Relaxed structures: C2/m Ga2O3(100) on Fm-3m CaSe(100)

2 cells of Ga2O3(100) on 2 of CaSe(100), with [010] along [001]; the film is strained by +1.9% and −2.6% in the plane and +0.4% along its normal. The learned potential PET-MAD placed the film on the substrate, for up to three pairs of terminations. DFT then relaxed up to 6 Å on each side of the interface, with the rest of the substrate held and the rest of the film rigid, and the same atoms of each slab alone.

The interface (14 Ca, 32 Ga, 48 O and 14 Se atoms), relaxed in r2SCAN+rVV10:
108
Lattice="4.1864 4.1864 0 -4.1864 4.1864 0 0 0 56" pbc="T T F"
Se -2.093 2.092 6.643
Se -2.093 6.279 6.643
Ca -4.186 4.185 6.755
Ca 0.001 4.185 6.755
Ca -2.093 2.093 9.608
Ca 2.094 2.093 9.608
Se -0.002 4.186 9.649
Se 4.185 4.186 9.649
Ca 0 0 12.587
Se -2.093 2.093 12.587
Se 2.093 2.093 12.587
Ca 0 4.186 12.587
Se 0 0 15.547
Ca -2.093 2.093 15.547
Ca 2.093 2.093 15.547
Se 0 4.186 15.547
Ca 0 0 18.507
Se -2.093 2.093 18.507
Se 2.093 2.093 18.507
Ca 0 4.186 18.507
Se -0.006 0.009 21.475
Ca -2.099 2.102 21.468
Se 0.006 4.183 21.474
Ca -2.087 6.276 21.465
Ca -0.022 0.029 24.427
Se -2.113 2.118 24.429
Ca 0.023 4.17 24.421
Se -2.074 6.265 24.417
O -4.073 4.098 27.207
O -0.101 4.312 27.227
O -2.26 2.289 27.514
O -1.912 6.126 27.49
Ga -2.089 4.209 27.599
Ga 0.006 6.3 27.599
Ga -1.037 1.063 28.195
Ga 1.057 3.156 28.197
O 0.018 2.1 29.287
O 2.112 4.195 29.287
O -2.11 4.229 29.499
O -0.015 6.324 29.499
Ga -3.119 3.148 30.553
Ga -1.043 5.258 30.55
Ga -0.053 2.174 31.237
Ga 2.04 4.266 31.237
O -0.101 0.127 31.433
O -1.966 1.994 31.375
O 1.985 2.228 31.439
O 0.121 4.093 31.359
O 0.087 2.043 33.255
O 2.18 4.136 33.255
O -2.214 4.317 33.345
O -0.121 6.41 33.345
Ga -4.141 4.149 33.429
Ga -2.048 6.242 33.429
Ga -1.057 3.175 34.217
Ga 1.036 5.268 34.217
O -2.071 2.096 35.292
O 0.022 4.189 35.292
O -0.048 0.067 35.359
O 2.045 2.16 35.359
Ga 1.029 1.083 36.436
Ga 3.122 3.176 36.436
Ga -2.166 2.2 37.222
Ga -0.073 4.294 37.222
O -1.999 4.127 37.307
O 0.094 6.22 37.307
O -0.113 2.217 37.396
O 1.98 4.31 37.396
O -2.011 2.047 39.223
O 0.082 4.14 39.223
O -0.125 0.135 39.312
O 1.968 2.228 39.312
Ga 0.041 2.06 39.397
Ga 2.134 4.154 39.397
Ga -3.154 3.179 40.184
Ga -1.061 5.272 40.184
O -0.052 2.164 41.327
O -2.075 4.194 41.26
O 2.041 4.257 41.327
O 0.018 6.287 41.26
Ga -1.069 1.087 42.404
Ga 1.025 3.18 42.404
Ga -2.17 4.298 43.19
Ga -0.077 6.391 43.19
O -4.096 4.131 43.275
O -2.003 6.224 43.275
O -2.211 2.221 43.364
O -0.118 4.314 43.364
O -2.019 4.136 45.182
O 0.074 6.229 45.182
O -0.155 2.269 45.251
O 1.938 4.362 45.251
Ga -2.071 2.091 45.395
Ga 0.022 4.184 45.395
Ga 1.004 1.109 46.063
Ga 3.097 3.202 46.063
O -0.014 0.033 47.117
O 2.079 2.127 47.117
O -2.145 2.164 47.344
O -0.052 4.257 47.344
Ga -1.091 3.203 48.442
Ga 1.002 5.296 48.442
Ga -0.039 0.056 49.009
Ga 2.054 2.15 49.009
O 0.103 2.009 49.275
O 2.196 4.102 49.275
O -2.277 4.388 49.296
O -0.184 6.481 49.296

The strained slab of C2/m Ga2O3(100) alone (32 Ga and 48 O atoms), relaxed in r2SCAN+rVV10:
80
Lattice="4.1864 4.1864 0 -4.1864 4.1864 0 0 0 35.84" pbc="T T F"
O -4.035 4.065 6.949
O -1.941 6.159 6.949
O -2.227 2.258 6.971
O -0.134 4.351 6.971
Ga -2.087 4.21 7.227
Ga 0.007 6.303 7.227
Ga -1.034 1.064 7.8
Ga 1.059 3.158 7.8
O 0.021 2.103 8.895
O 2.114 4.196 8.895
O -2.106 4.231 9.117
O -0.013 6.324 9.117
Ga -3.125 3.157 10.17
Ga -1.032 5.25 10.17
Ga -0.051 2.174 10.845
Ga 2.042 4.268 10.845
O -0.103 0.132 11.047
O -1.966 1.998 10.98
O 1.99 2.225 11.048
O 0.127 4.091 10.98
O 0.087 2.046 12.866
O 2.18 4.139 12.866
Ga -4.141 4.152 13.041
O -2.214 4.319 12.956
Ga -2.048 6.245 13.041
O -0.121 6.412 12.956
Ga -1.056 3.178 13.828
Ga 1.037 5.271 13.828
O -2.071 2.099 14.904
O 0.023 4.192 14.904
O -0.048 0.069 14.971
O 2.046 2.162 14.971
Ga 1.029 1.086 16.047
Ga 3.122 3.179 16.047
Ga -2.166 2.203 16.834
Ga -0.072 4.296 16.834
O -1.999 4.129 16.918
O 0.094 6.223 16.918
O -0.113 2.219 17.008
O 1.98 4.312 17.008
O -2.01 2.05 18.834
O 0.083 4.143 18.834
O -0.125 0.137 18.924
O 1.968 2.23 18.924
Ga 0.041 2.063 19.008
Ga 2.134 4.156 19.008
Ga -3.154 3.182 19.796
Ga -1.061 5.275 19.796
O -0.052 2.167 20.939
O -2.075 4.196 20.872
O 2.042 4.26 20.939
O 0.018 6.29 20.872
Ga -1.068 1.09 22.015
Ga 1.025 3.183 22.015
Ga -2.17 4.301 22.801
Ga -0.077 6.394 22.801
O -4.096 4.134 22.886
O -2.003 6.227 22.886
O -2.21 2.224 22.975
O -0.117 4.317 22.975
O -2.019 4.139 24.793
O 0.074 6.232 24.793
O -0.154 2.271 24.862
O 1.939 4.364 24.862
Ga -2.071 2.094 25.007
Ga 0.022 4.187 25.007
Ga 1.004 1.111 25.675
Ga 3.098 3.204 25.675
O -0.013 0.036 26.728
O 2.08 2.129 26.728
O -2.145 2.167 26.956
O -0.051 4.26 26.956
Ga -1.091 3.206 28.054
Ga 1.003 5.299 28.054
Ga -0.039 0.059 28.62
Ga 2.054 2.152 28.62
O 0.103 2.012 28.886
O 2.196 4.105 28.886
O -2.277 4.391 28.907
O -0.184 6.484 28.907
